Relaxed structures from a DFT study of an O vacancy holding one H in amorphous In-Ga-Zn oxide (In:Ga:Zn = 5:1:6)

They can include metastable forms and reference structures, such as a clean host or a free molecule. Learned potentials proposed many of the starting structures, and made any amorphous part.

A periodic cell (Ga6In30O90Zn36), relaxed in r2SCAN:
162
Lattice="12.7451 0 0 0 12.7451 0 0 0 12.7451" pbc="T T T"
O 5.813 8.931 0.026
Zn 1.406 9.561 0.018
O 6.849 4.51 0.093
Ga 2.913 5.163 0.167
O 10.436 6.224 0.202
O 8.852 12.505 0.187
O 1.232 11.478 0.284
O 3.665 3.505 0.506
O 4.118 6.521 0.463
Zn 8.661 4.025 0.749
O 9.384 8.99 0.675
O 1.182 1.641 0.95
Zn 11.339 9.314 0.853
O 1.312 5.671 0.999
Zn 3.046 11.681 1.06
Zn 12.466 2.935 1.192
O 5.118 11.621 1.202
Zn 12.564 12.643 1.247
O 11.001 11.21 1.27
In 5.787 3.163 1.368
Zn 8.911 10.895 1.426
O 2.763 9.508 1.511
In 9.12 7.052 1.644
In 9.306 1.203 1.726
O 7.072 7.104 1.732
Zn 3.369 7.584 1.859
O 11.358 1.384 2.093
O 7.755 2.564 2.11
In 5.658 9.623 2.072
In 2.684 2.264 2.218
O 9.132 4.976 2.344
O 12.222 8.964 2.628
O 4.713 2.01 2.709
O 7.669 9.987 2.688
O 2.945 12.67 2.792
O 12.22 3.949 2.897
O 2.883 4.257 3.018
In 1.405 9.54 3.128
O 0.427 11.544 3.1
O 9.077 12.301 3.133
In 5.038 12.74 3.085
In 1.126 5.394 3.185
O 4.821 7.992 3.181
O 5.889 4.658 3.284
O 2.073 7.354 3.337
In 11.062 11.376 3.436
Zn 6.277 6.68 3.491
O 9.769 7.481 3.545
Zn 10.613 5.15 3.64
In 7.881 3.856 3.771
O 5.288 10.788 3.83
O 1.282 1.814 3.945
Ga 11.41 8.145 4.05
Ga 1.554 12.704 3.983
In 11.751 2.165 4.101
O 12.124 6.327 4.082
Zn 7.261 11.331 4.133
Zn 8.49 8.874 4.159
Ga 4.262 4.37 4.251
O 6.701 0.467 4.43
O 9.581 2.44 4.369
O 10.331 9.806 4.635
Zn 9.072 0.621 4.809
O 11.204 0.172 4.861
In 3.509 7.815 4.91
O 2.413 9.745 4.945
O 7.315 7.472 5.046
O 9.251 4.952 5.126
O 4.334 5.892 5.357
O 3.903 2.964 5.451
O 1.598 4.901 5.457
Zn 4.257 10.626 5.473
O 6.994 3.199 5.71
O 7.689 10.246 5.738
O 1.304 12.334 5.74
In 5.516 1.526 5.803
In 1.74 2.812 5.829
O 12.288 8.375 5.762
O 4.138 12.565 5.762
In 0.184 6.357 6.04
O 12.409 2.643 6.071
Zn 9.054 3.265 6.118
Zn 8.611 6.438 6.164
Zn 6.621 8.667 6.429
O 4.676 8.922 6.389
Zn 12.229 12.456 6.392
O 1.988 7.43 6.557
O 8.793 0.35 6.704
In 10.619 9.455 6.714
In 1.257 9.463 6.846
Zn 6.168 4.425 6.938
Ga 2.716 12.481 6.924
In 3.036 5.644 7.106
Ga 8.082 11.424 7.091
O 9.777 7.607 7.216
O 12.284 10.63 7.29
O 11.917 5.412 7.532
O 2.239 1.437 7.566
Zn 11.713 3.493 7.624
O 7.611 5.443 7.729
O 2.691 10.808 7.705
O 5.246 1.749 7.827
O 9.756 2.982 7.842
O 4.634 4.622 7.977
O 9.494 10.671 8.018
O 6.653 11.901 8.084
O 11.93 0.413 8.184
In 9.94 0.931 8.325
O 1.968 4.173 8.293
Zn 4.533 8.573 8.347
O 6.586 8.508 8.455
In 3.615 2.782 8.578
In 10.828 6.571 8.764
O 3.493 6.997 8.89
Zn 0.778 1.301 8.966
Zn 8.501 4.001 8.981
Zn 6.358 0.946 9.068
O 0.836 8.952 9.132
Zn 12.339 11.422 9.134
In 7.324 6.768 9.399
O 12.129 2.886 9.462
Zn 2.431 10.473 9.661
In 6.413 10.66 9.7
O 9.284 5.592 9.824
Zn 9.609 9.898 9.795
O 7.471 2.609 9.889
Zn 4.211 5.334 9.88
O 4.481 9.928 9.859
O 1.302 12.094 9.869
In 1.817 7.328 10.089
O 10.494 8.132 10.093
In 0.938 4.126 10.224
O 12.739 6.163 10.335
O 9.746 0.812 10.357
O 4.489 3.298 10.397
O 1.895 2.174 10.457
O 5.915 5.754 10.602
Zn 12.185 9.018 10.59
O 11.231 10.76 10.59
O 6.366 12.607 10.694
O 8.071 10.295 10.804
Zn 6.283 3.683 11.066
O 2.508 5.405 11.078
In 11.093 2.37 11.256
O 2.509 8.959 11.28
Zn 9.627 6.855 11.369
O 7.784 7.376 11.438
In 7.964 1.171 11.52
In 1.378 0.423 11.715
Zn 3.608 2.262 11.721
Zn 4.336 9.127 11.664
Zn 10.538 12.082 11.844
O 12.008 0.649 12.028
O 12.349 3.876 12.166
O 3.436 0.405 12.276
Zn 7.788 9.139 12.264
Zn 5.351 0.028 12.362
O 12.606 8.378 12.419
O 6.167 1.838 12.498
In 12.433 6.076 12.488
O 9.427 2.542 12.554
In 6.175 6.543 12.649

A periodic cell (Ga6HIn30O89Zn36, charge +1), relaxed in r2SCAN:
162
Lattice="12.7451 0 0 0 12.7451 0 0 0 12.7451" pbc="T T T"
O 5.822 8.942 0.01
Zn 1.426 9.552 0.015
O 6.854 4.539 0.144
Ga 2.95 5.146 0.149
O 10.434 6.208 0.183
O 8.872 12.489 0.184
O 1.24 11.472 0.285
O 3.715 3.486 0.472
O 4.127 6.521 0.465
O 9.397 8.986 0.627
Zn 8.686 4.024 0.766
O 1.2 1.64 0.933
Zn 11.357 9.315 0.86
O 1.345 5.652 0.976
Zn 3.067 11.67 1.051
Zn 12.471 2.913 1.204
O 5.137 11.613 1.206
O 10.993 11.199 1.306
Zn 12.573 12.615 1.258
In 5.809 3.132 1.374
Zn 8.925 10.876 1.418
O 2.772 9.496 1.512
In 9.133 7.06 1.628
In 9.302 1.188 1.737
O 7.084 7.141 1.734
Zn 3.371 7.572 1.864
O 11.357 1.349 2.127
O 7.77 2.569 2.125
In 5.67 9.611 2.069
In 2.689 2.244 2.221
O 9.128 4.991 2.352
O 12.264 8.894 2.592
O 4.717 2.001 2.721
O 7.688 9.97 2.673
O 2.942 12.657 2.785
O 12.212 3.933 2.894
O 2.893 4.235 3.019
In 1.408 9.53 3.124
O 0.396 11.535 3.112
In 5.033 12.738 3.12
In 1.13 5.376 3.17
O 4.827 7.981 3.189
O 9.032 12.312 3.159
O 5.889 4.652 3.281
O 2.097 7.318 3.351
Zn 6.286 6.668 3.471
O 9.791 7.476 3.529
In 11.024 11.435 3.47
Zn 10.613 5.163 3.638
In 7.877 3.867 3.78
O 5.315 10.784 3.822
O 1.263 1.795 3.936
Ga 11.432 8.142 4.034
Ga 1.546 12.689 3.976
In 11.698 2.156 4.125
O 12.137 6.314 4.081
Zn 8.505 8.858 4.135
Zn 7.28 11.324 4.104
Ga 4.274 4.334 4.255
O 9.526 2.432 4.416
O 6.713 0.471 4.493
O 10.34 9.804 4.617
O 11.114 0.185 4.937
Zn 8.901 0.654 4.855
In 3.524 7.775 4.92
O 2.42 9.72 4.935
O 7.32 7.469 5.021
O 9.248 4.966 5.129
O 4.417 5.831 5.429
Zn 4.229 10.608 5.426
O 3.896 2.947 5.471
O 1.624 4.899 5.455
O 6.941 3.247 5.745
O 7.677 10.234 5.725
O 1.299 12.294 5.729
O 4.135 12.553 5.719
In 1.716 2.804 5.797
O 12.301 8.374 5.752
In 5.519 1.543 5.87
In 0.193 6.349 6.031
O 12.386 2.679 6.059
Zn 9.008 3.307 6.142
Zn 8.619 6.461 6.15
Zn 6.61 8.635 6.403
O 4.676 8.921 6.371
Zn 12.236 12.452 6.395
O 2.002 7.416 6.55
In 10.636 9.467 6.693
O 8.576 0.341 6.805
Zn 6.069 4.634 6.806
In 1.266 9.462 6.837
Ga 2.724 12.487 6.903
In 3.014 5.619 7.118
Ga 8.06 11.345 7.106
O 9.765 7.642 7.202
O 12.287 10.625 7.299
O 2.16 1.427 7.524
O 11.92 5.425 7.541
Zn 11.708 3.499 7.635
O 7.558 5.499 7.7
O 2.702 10.813 7.697
O 9.742 2.988 7.845
O 5.076 1.458 7.883
H 6.64 11.485 7.939
O 4.606 4.551 8.015
O 9.493 10.686 8.022
O 11.874 0.412 8.174
In 9.888 0.933 8.315
O 1.937 4.176 8.299
Zn 4.535 8.614 8.334
O 6.584 8.536 8.432
In 3.522 2.736 8.573
In 10.824 6.612 8.732
Zn 8.499 4.073 8.928
O 3.516 7.022 8.867
Zn 0.739 1.291 8.96
O 0.854 8.953 9.127
Zn 12.31 11.435 9.131
In 7.322 6.813 9.388
Zn 6.03 1.558 9.484
O 12.15 2.87 9.464
Zn 2.405 10.492 9.644
In 6.407 10.762 9.664
Zn 4.238 5.368 9.819
O 9.27 5.653 9.783
Zn 9.614 9.901 9.808
O 4.508 9.992 9.836
O 1.276 12.121 9.854
O 7.545 2.759 9.998
In 1.847 7.334 10.086
O 10.512 8.146 10.087
In 0.944 4.125 10.243
O 4.721 2.955 10.322
O 9.755 0.824 10.356
O 1.959 2.188 10.431
O 0.062 6.164 10.368
O 5.906 5.765 10.607
Zn 12.207 9.025 10.588
O 11.229 10.759 10.597
O 6.373 12.694 10.569
O 8.042 10.33 10.763
O 2.615 5.335 11.033
Zn 6.335 3.837 11.122
In 11.108 2.367 11.259
O 2.536 8.986 11.255
Zn 9.631 6.872 11.359
O 7.779 7.389 11.425
In 8.015 1.182 11.534
Zn 4.357 9.178 11.642
In 1.394 0.42 11.715
Zn 3.63 2.23 11.719
Zn 10.559 12.08 11.857
O 12.024 0.647 12.037
O 3.463 0.357 12.249
O 12.366 3.869 12.166
Zn 7.792 9.163 12.233
Zn 5.39 0.003 12.358
O 12.622 8.38 12.411
In 12.441 6.079 12.503
O 6.242 1.76 12.553
O 9.461 2.537 12.586
In 6.175 6.584 12.669

A periodic cell (Ga6HIn30O89Zn36, charge +1), relaxed in HSE06:
162
Lattice="12.7451 0 0 0 12.7451 0 0 0 12.7451" pbc="T T T"
O 5.818 8.94 0.028
Zn 1.433 9.557 0.011
O 6.834 4.527 0.155
Ga 2.954 5.151 0.161
O 10.457 6.247 0.175
O 8.888 12.5 0.174
O 1.233 11.482 0.287
O 3.715 3.491 0.484
O 4.136 6.515 0.483
O 9.387 8.984 0.626
Zn 8.665 4.005 0.769
O 1.208 1.646 0.945
Zn 11.351 9.305 0.88
O 1.345 5.651 0.987
Zn 3.052 11.695 1.06
Zn 12.475 2.911 1.215
O 5.128 11.623 1.206
Zn 12.548 12.604 1.255
In 5.809 3.12 1.377
Zn 8.94 10.876 1.417
O 10.989 11.187 1.356
O 2.748 9.497 1.524
In 9.141 7.05 1.617
In 9.308 1.177 1.734
O 7.103 7.114 1.719
Zn 3.374 7.586 1.87
O 11.348 1.353 2.136
O 7.779 2.561 2.127
In 5.667 9.632 2.068
In 2.686 2.249 2.228
O 9.135 4.984 2.34
O 12.287 8.867 2.596
O 4.709 1.991 2.695
O 7.678 9.984 2.666
O 2.943 12.664 2.803
O 12.221 3.929 2.912
O 2.877 4.224 3.04
In 1.406 9.527 3.134
O 0.395 11.523 3.132
In 5.029 12.741 3.106
In 1.131 5.378 3.176
O 4.83 8.002 3.184
O 9.035 12.325 3.17
O 5.891 4.646 3.297
O 2.106 7.305 3.362
Zn 6.282 6.676 3.451
O 9.804 7.485 3.502
In 11.022 11.442 3.487
Zn 10.615 5.153 3.632
In 7.881 3.862 3.77
O 5.304 10.8 3.81
O 1.26 1.795 3.936
Ga 11.441 8.13 4.028
Ga 1.537 12.691 3.973
In 11.699 2.156 4.131
O 12.143 6.301 4.094
Zn 8.51 8.861 4.113
Zn 7.268 11.331 4.103
Ga 4.268 4.341 4.259
O 9.535 2.437 4.423
O 6.687 0.476 4.484
O 10.349 9.802 4.61
O 11.132 0.19 4.935
Zn 8.915 0.661 4.86
In 3.521 7.776 4.918
O 2.408 9.711 4.938
O 7.319 7.479 4.999
O 9.228 4.963 5.109
O 4.382 5.841 5.418
Zn 4.224 10.609 5.418
O 3.896 2.941 5.461
O 1.62 4.889 5.489
O 6.942 3.232 5.733
O 12.307 8.365 5.744
O 7.663 10.252 5.723
O 1.313 12.324 5.729
In 1.718 2.796 5.782
O 4.149 12.543 5.762
In 5.509 1.538 5.86
In 0.199 6.351 6.033
O 12.397 2.687 6.057
Zn 8.997 3.313 6.137
Zn 8.59 6.456 6.124
Zn 6.606 8.639 6.387
O 4.668 8.919 6.36
Zn 12.251 12.455 6.397
O 1.997 7.415 6.554
In 10.657 9.46 6.668
O 8.616 0.325 6.819
Zn 6.084 4.592 6.828
In 1.274 9.454 6.84
Ga 2.723 12.491 6.913
In 3.007 5.622 7.12
O 9.769 7.641 7.139
Ga 8.092 11.334 7.104
O 12.299 10.614 7.28
O 2.174 1.44 7.531
Zn 11.727 3.521 7.638
O 11.936 5.455 7.559
O 7.566 5.477 7.704
O 2.68 10.818 7.703
O 9.751 3 7.836
O 5.103 1.505 7.87
O 4.601 4.566 8.007
O 9.505 10.632 7.997
H 6.668 11.482 7.957
O 11.877 0.414 8.174
In 9.912 0.965 8.312
O 1.965 4.193 8.343
Zn 4.557 8.6 8.33
O 6.583 8.465 8.406
In 3.537 2.752 8.553
In 10.753 6.616 8.672
Zn 8.502 4.058 8.937
O 3.5 7.025 8.872
Zn 0.747 1.299 8.972
O 0.86 8.958 9.138
Zn 12.316 11.43 9.118
In 7.295 6.778 9.394
Zn 6.024 1.558 9.493
O 12.15 2.889 9.476
Zn 2.386 10.486 9.644
In 6.41 10.802 9.671
Zn 4.22 5.375 9.819
O 9.259 5.655 9.77
Zn 9.607 9.883 9.792
O 4.542 9.992 9.827
O 1.268 12.128 9.868
O 7.538 2.762 10.012
In 1.851 7.344 10.094
O 10.514 8.123 10.052
O 9.755 0.852 10.344
O 4.697 2.931 10.315
In 0.95 4.134 10.262
O 0.112 6.167 10.415
O 1.92 2.19 10.466
O 5.891 5.748 10.616
Zn 12.191 9.008 10.585
O 11.216 10.753 10.573
O 6.387 12.706 10.581
O 8.024 10.29 10.74
Zn 6.304 3.818 11.134
O 2.627 5.326 11.055
In 11.123 2.379 11.27
Zn 9.633 6.867 11.342
O 2.549 8.993 11.251
O 7.768 7.355 11.423
In 8.026 1.201 11.538
Zn 4.377 9.183 11.625
In 1.385 0.418 11.725
Zn 3.581 2.252 11.72
Zn 10.548 12.109 11.793
O 12.018 0.653 12.04
O 3.452 0.365 12.246
O 12.358 3.875 12.179
Zn 7.78 9.133 12.223
Zn 5.376 0.034 12.364
O 12.621 8.397 12.412
In 12.455 6.086 12.513
O 6.261 1.77 12.555
O 9.47 2.537 12.581
In 6.173 6.567 12.677

A periodic cell (Ga6In30O90Zn36), relaxed in HSE06:
162
Lattice="12.7451 0 0 0 12.7451 0 0 0 12.7451" pbc="T T T"
O 5.808 8.932 0.048
Zn 1.411 9.559 0.017
O 6.828 4.497 0.105
Ga 2.91 5.174 0.175
O 10.45 6.257 0.193
O 8.87 12.513 0.185
O 1.221 11.482 0.289
O 3.655 3.516 0.509
O 4.124 6.517 0.478
O 9.375 8.984 0.673
Zn 8.641 4.005 0.752
Zn 11.333 9.298 0.877
O 1.18 1.641 0.966
O 1.306 5.677 1.004
Zn 3.03 11.702 1.066
Zn 12.466 2.934 1.2
O 5.102 11.632 1.194
Zn 12.54 12.636 1.248
O 10.996 11.193 1.325
In 5.784 3.153 1.37
Zn 8.93 10.891 1.426
O 2.74 9.504 1.522
In 9.127 7.042 1.637
In 9.309 1.19 1.734
O 7.089 7.077 1.715
Zn 3.377 7.596 1.868
O 11.348 1.387 2.105
O 7.763 2.557 2.113
In 5.657 9.646 2.074
In 2.675 2.271 2.219
O 9.137 4.969 2.333
O 12.252 8.924 2.628
O 4.693 2.006 2.673
O 7.662 10.009 2.68
O 2.94 12.674 2.805
O 12.232 3.948 2.909
O 2.862 4.247 3.037
In 1.407 9.53 3.14
O 0.427 11.525 3.123
In 5.025 12.744 3.064
In 1.125 5.401 3.187
O 4.827 8.011 3.18
O 9.084 12.318 3.163
O 5.887 4.652 3.295
O 2.087 7.34 3.353
Zn 6.278 6.687 3.471
O 9.778 7.495 3.52
In 11.067 11.38 3.455
Zn 10.611 5.139 3.636
In 7.882 3.85 3.761
O 5.278 10.802 3.812
O 1.279 1.811 3.946
Ga 11.419 8.133 4.044
Ga 1.544 12.703 3.983
In 11.766 2.174 4.103
O 12.127 6.312 4.097
Zn 8.493 8.889 4.142
Zn 7.254 11.359 4.13
Ga 4.255 4.373 4.253
O 6.644 0.48 4.401
O 9.605 2.45 4.38
O 10.347 9.805 4.629
Zn 9.165 0.624 4.838
O 11.242 0.177 4.861
In 3.514 7.812 4.912
O 2.406 9.731 4.949
O 7.316 7.488 5.026
O 9.227 4.954 5.106
O 3.899 2.956 5.441
O 4.316 5.89 5.358
O 1.6 4.895 5.49
Zn 4.256 10.625 5.457
O 6.99 3.196 5.692
O 7.681 10.273 5.73
O 1.325 12.359 5.743
In 5.507 1.521 5.793
In 1.743 2.806 5.813
O 12.299 8.368 5.752
O 4.152 12.552 5.806
In 0.192 6.361 6.042
O 12.423 2.657 6.069
Zn 9.034 3.277 6.112
Zn 8.59 6.441 6.141
Zn 6.621 8.679 6.415
O 4.673 8.921 6.379
Zn 12.256 12.452 6.402
O 1.987 7.428 6.561
O 8.846 0.332 6.721
In 10.642 9.444 6.693
In 1.268 9.453 6.849
Zn 6.166 4.432 6.916
Ga 2.721 12.482 6.938
In 3.025 5.648 7.112
Ga 8.109 11.416 7.096
O 9.794 7.6 7.162
O 12.298 10.617 7.277
O 2.253 1.446 7.575
Zn 11.728 3.518 7.625
O 11.94 5.442 7.553
O 7.606 5.433 7.726
O 2.67 10.809 7.714
O 5.269 1.76 7.809
O 9.762 2.997 7.828
O 4.63 4.631 7.958
O 9.5 10.611 7.991
O 6.706 11.913 8.108
O 11.938 0.416 8.188
In 9.971 0.971 8.326
O 1.992 4.183 8.333
Zn 4.555 8.559 8.348
O 6.587 8.453 8.433
In 3.641 2.795 8.536
In 10.772 6.574 8.718
O 3.483 6.996 8.893
Zn 0.789 1.308 8.98
Zn 8.496 3.995 8.976
Zn 6.381 0.969 9.065
O 0.844 8.95 9.145
Zn 12.346 11.415 9.124
In 7.289 6.738 9.403
O 12.116 2.906 9.473
Zn 2.415 10.462 9.663
In 6.409 10.705 9.719
O 9.27 5.597 9.806
Zn 9.596 9.879 9.781
O 7.473 2.609 9.899
Zn 4.193 5.319 9.877
O 4.511 9.927 9.857
O 1.296 12.097 9.883
In 1.823 7.33 10.098
O 10.493 8.111 10.064
In 0.934 4.137 10.235
O 9.747 0.835 10.346
O 4.465 3.264 10.375
O 0.03 6.167 10.373
O 1.83 2.178 10.51
O 5.898 5.731 10.61
Zn 12.169 9 10.586
O 11.217 10.752 10.567
O 6.376 12.628 10.705
O 8.052 10.258 10.79
Zn 6.25 3.652 11.079
O 2.515 5.401 11.091
In 11.106 2.379 11.269
O 2.519 8.96 11.277
Zn 9.62 6.847 11.352
O 7.766 7.342 11.434
In 7.974 1.181 11.528
In 1.361 0.411 11.726
Zn 3.529 2.291 11.716
Zn 4.351 9.129 11.655
Zn 10.525 12.104 11.784
O 11.997 0.65 12.035
O 12.333 3.883 12.179
O 3.417 0.418 12.269
Zn 7.775 9.107 12.258
Zn 5.329 0.065 12.357
O 12.602 8.391 12.417
O 6.19 1.847 12.503
O 9.434 2.538 12.549
In 12.438 6.083 12.493
In 6.171 6.521 12.656

A periodic cell (Ga6HIn30O89Zn36, charge -1), relaxed in r2SCAN:
162
Lattice="12.7451 0 0 0 12.7451 0 0 0 12.7451" pbc="T T T"
O 5.804 8.875 0.041
O 8.854 12.5 0.147
O 6.823 4.487 0.154
Ga 2.987 5.081 0.163
O 10.505 6.284 0.194
O 1.277 11.424 0.186
O 3.747 3.398 0.441
O 4.2 6.346 0.645
O 9.363 9.016 0.62
Zn 8.665 4.023 0.767
Zn 11.335 9.341 0.823
O 1.202 1.642 0.942
O 1.373 5.63 0.965
Zn 3.043 11.632 1.071
Zn 12.486 2.925 1.214
O 10.993 11.228 1.237
Zn 12.606 12.623 1.216
In 5.822 2.981 1.29
O 5.088 11.56 1.296
Zn 8.868 10.896 1.403
In 9.145 7.074 1.616
O 2.78 9.529 1.577
In 9.3 1.183 1.71
O 7.107 7.115 1.76
Zn 3.345 7.583 1.804
O 11.355 1.368 2.109
O 7.76 2.557 2.104
In 5.633 9.589 2.096
In 2.714 2.233 2.195
O 9.13 4.991 2.343
O 12.193 8.951 2.606
O 4.731 1.958 2.715
O 7.65 9.975 2.695
O 2.888 12.667 2.775
O 12.198 3.953 2.891
O 2.887 4.231 2.985
O 0.371 11.563 3.035
In 1.361 9.535 3.102
O 9.035 12.296 3.104
In 1.127 5.385 3.163
O 4.803 7.949 3.176
In 4.964 12.676 3.174
O 5.899 4.638 3.319
O 2.052 7.342 3.309
In 11.009 11.417 3.41
Zn 6.259 6.632 3.463
O 9.769 7.476 3.535
Zn 10.609 5.169 3.632
In 7.872 3.853 3.772
O 1.243 1.835 3.915
O 5.266 10.724 3.898
Ga 1.474 12.728 3.938
In 11.669 2.156 4.105
O 12.123 6.339 4.07
Ga 11.396 8.16 4.055
Zn 8.463 8.839 4.143
Ga 4.261 4.362 4.23
Zn 7.217 11.268 4.181
O 6.671 0.43 4.444
O 9.489 2.377 4.386
O 10.321 9.821 4.605
O 11.096 0.168 4.883
Zn 8.916 0.565 4.854
In 3.475 7.806 4.882
O 2.347 9.737 4.918
O 7.319 7.387 4.995
O 9.271 4.914 5.134
O 3.876 2.975 5.439
O 1.587 4.926 5.415
O 4.321 5.878 5.369
Zn 4.167 10.614 5.507
O 4.06 12.614 5.611
O 6.962 3.206 5.744
O 7.683 10.135 5.746
O 1.175 12.343 5.684
In 5.5 1.556 5.79
In 1.694 2.85 5.778
O 12.236 8.377 5.784
O 12.361 2.691 6.031
In 0.147 6.339 6.036
Zn 9.036 3.228 6.133
Zn 8.627 6.424 6.151
Zn 6.558 8.531 6.361
O 4.623 8.905 6.358
Zn 12.121 12.5 6.425
O 1.932 7.434 6.554
O 8.458 0.209 6.721
In 10.541 9.53 6.69
In 1.218 9.483 6.797
Ga 2.64 12.567 6.785
Zn 6.172 4.519 6.921
In 3.034 5.652 7.091
O 9.758 7.654 7.182
Ga 7.84 11.26 7.214
O 12.248 10.62 7.327
O 2.123 1.468 7.49
O 11.857 5.374 7.52
O 2.69 10.885 7.522
Zn 11.639 3.405 7.643
O 7.674 5.416 7.719
O 5.096 1.528 7.808
O 9.713 2.831 7.845
O 4.637 4.562 8.002
O 9.43 10.745 8.036
H 6.461 11.149 8.001
O 11.694 0.439 8.173
O 1.978 4.188 8.248
O 6.514 8.212 8.289
In 9.565 0.726 8.444
Zn 4.593 8.621 8.358
In 3.535 2.727 8.582
In 10.869 6.67 8.705
O 3.492 7.001 8.82
Zn 0.668 1.3 8.908
Zn 8.708 4.114 8.917
Zn 12.229 11.511 9.13
Zn 6.346 1.809 9.171
O 1.026 9.123 9.291
In 7.376 6.763 9.419
O 7.537 0.311 9.54
O 12.235 2.898 9.456
Zn 2.459 10.667 9.462
Zn 4.25 5.413 9.784
O 9.372 5.709 9.805
O 4.311 9.995 9.766
Zn 9.538 9.954 9.822
O 1.247 12.205 9.775
O 7.667 2.995 10.072
In 1.917 7.367 10.125
O 10.572 8.218 10.052
In 1.019 4.142 10.211
In 6.247 11.382 10.167
O 4.859 2.89 10.251
O 0.132 6.192 10.34
O 2.058 2.197 10.385
O 9.968 0.914 10.463
O 5.878 5.823 10.637
Zn 12.244 9.126 10.599
O 11.183 10.802 10.596
O 7.882 10.206 10.657
O 2.682 5.259 11.044
Zn 6.331 3.931 11.088
In 11.196 2.405 11.284
Zn 9.713 6.967 11.363
In 8.099 1.256 11.453
O 7.829 7.321 11.48
Zn 4.444 9.21 11.521
Zn 3.782 2.169 11.649
In 1.453 0.443 11.686
O 2.725 8.433 11.68
Zn 10.594 12.136 11.888
O 12.114 0.662 12.065
O 12.424 3.9 12.163
Zn 7.734 9.147 12.201
O 3.471 0.375 12.318
Zn 5.365 12.529 12.34
O 12.621 8.419 12.411
O 6.258 1.554 12.468
In 12.502 6.12 12.479
O 9.511 2.569 12.619
In 6.17 6.575 12.715
Zn 1.524 9.506 12.712

A periodic cell (Ga6HIn30O89Zn36, charge -1), relaxed in HSE06:
162
Lattice="12.7451 0 0 0 12.7451 0 0 0 12.7451" pbc="T T T"
O 5.801 8.868 0.053
O 8.882 12.507 0.138
O 6.799 4.459 0.156
Ga 2.993 5.078 0.179
O 10.519 6.303 0.18
O 1.272 11.425 0.19
O 3.748 3.393 0.456
O 9.359 9.007 0.623
O 4.204 6.342 0.656
Zn 8.645 4.007 0.767
Zn 11.332 9.327 0.847
O 1.211 1.639 0.962
O 1.374 5.624 0.98
Zn 3.028 11.651 1.082
Zn 12.493 2.918 1.23
Zn 12.602 12.619 1.222
In 5.83 2.928 1.261
O 10.992 11.216 1.278
O 5.073 11.566 1.299
Zn 8.89 10.895 1.402
In 9.155 7.06 1.604
O 2.758 9.527 1.589
In 9.308 1.178 1.7
O 7.127 7.082 1.74
Zn 3.35 7.588 1.815
O 11.348 1.369 2.124
O 7.764 2.548 2.106
In 5.63 9.611 2.093
In 2.717 2.239 2.204
O 9.136 4.982 2.332
O 12.227 8.912 2.604
O 4.731 1.947 2.686
O 7.64 9.992 2.682
O 2.888 12.676 2.792
O 12.208 3.95 2.91
O 2.879 4.224 3.005
In 1.362 9.529 3.114
O 0.371 11.555 3.054
O 9.038 12.316 3.111
In 1.13 5.384 3.175
O 4.806 7.973 3.172
In 4.957 12.679 3.17
O 2.065 7.327 3.327
O 5.909 4.657 3.366
Zn 6.262 6.649 3.448
In 11.008 11.442 3.421
O 9.778 7.489 3.508
Zn 10.607 5.162 3.631
In 7.868 3.851 3.762
O 1.242 1.838 3.919
O 5.258 10.737 3.887
Ga 1.466 12.734 3.938
Ga 11.404 8.152 4.045
In 11.67 2.164 4.114
O 12.126 6.328 4.083
Zn 8.469 8.852 4.122
Ga 4.26 4.373 4.24
Zn 7.206 11.28 4.176
O 6.645 0.435 4.446
O 9.499 2.394 4.393
O 10.339 9.828 4.584
O 11.111 0.181 4.884
Zn 8.936 0.582 4.857
In 3.48 7.806 4.885
O 2.34 9.726 4.918
O 7.31 7.422 4.978
O 9.243 4.92 5.115
O 3.875 2.971 5.427
O 1.584 4.921 5.444
O 4.292 5.883 5.383
Zn 4.161 10.619 5.498
O 4.062 12.613 5.632
O 6.955 3.197 5.74
O 7.681 10.165 5.74
O 1.184 12.369 5.685
In 5.49 1.557 5.788
In 1.696 2.846 5.765
O 12.24 8.375 5.771
O 12.371 2.708 6.032
In 0.157 6.349 6.035
Zn 9.013 3.243 6.129
Zn 8.584 6.427 6.12
Zn 6.558 8.565 6.357
O 4.617 8.909 6.35
Zn 12.134 12.506 6.428
O 1.928 7.438 6.56
O 8.505 0.211 6.731
In 10.558 9.536 6.656
In 1.223 9.482 6.79
Ga 2.64 12.576 6.791
Zn 6.16 4.509 6.918
In 3.02 5.655 7.104
O 9.743 7.67 7.108
Ga 7.873 11.27 7.214
O 12.259 10.612 7.306
O 2.131 1.483 7.49
O 11.871 5.417 7.534
O 2.667 10.891 7.516
Zn 11.656 3.438 7.649
O 7.657 5.414 7.714
O 5.101 1.555 7.797
O 9.722 2.861 7.837
O 4.625 4.567 8.003
O 9.446 10.699 8.008
H 6.492 11.156 8.009
O 11.697 0.441 8.175
O 1.995 4.2 8.285
O 6.508 8.184 8.281
In 9.586 0.776 8.442
Zn 4.593 8.618 8.355
In 3.541 2.736 8.576
In 10.775 6.687 8.628
O 3.473 7 8.828
Zn 0.673 1.312 8.919
Zn 8.679 4.107 8.917
Zn 12.239 11.505 9.115
Zn 6.325 1.763 9.2
O 1.025 9.121 9.303
In 7.339 6.744 9.424
O 7.572 0.308 9.542
O 12.239 2.919 9.469
Zn 2.459 10.66 9.455
Zn 4.23 5.418 9.786
O 9.344 5.72 9.775
Zn 9.545 9.941 9.8
O 4.31 9.985 9.763
O 1.246 12.209 9.78
O 10.576 8.192 10.017
O 7.654 2.986 10.074
In 1.92 7.382 10.139
In 1.028 4.149 10.231
In 6.289 11.371 10.177
O 4.841 2.848 10.252
O 2.03 2.194 10.404
O 0.194 6.184 10.402
O 9.987 0.948 10.453
O 5.866 5.804 10.642
Zn 12.23 9.104 10.596
O 7.893 10.169 10.649
O 11.182 10.795 10.578
Zn 6.305 3.908 11.084
O 2.704 5.224 11.069
In 11.215 2.412 11.297
Zn 9.712 6.95 11.34
In 8.123 1.261 11.446
O 7.818 7.287 11.476
Zn 4.445 9.212 11.521
Zn 3.717 2.187 11.65
In 1.446 0.424 11.688
O 2.726 8.438 11.686
Zn 10.603 12.147 11.852
O 12.118 0.666 12.072
O 12.417 3.897 12.184
Zn 7.729 9.113 12.196
O 3.458 0.374 12.307
Zn 5.349 12.53 12.327
O 12.613 8.425 12.413
O 6.291 1.53 12.46
In 12.514 6.119 12.495
O 9.518 2.565 12.618
In 6.166 6.553 12.721
Zn 1.516 9.496 12.727
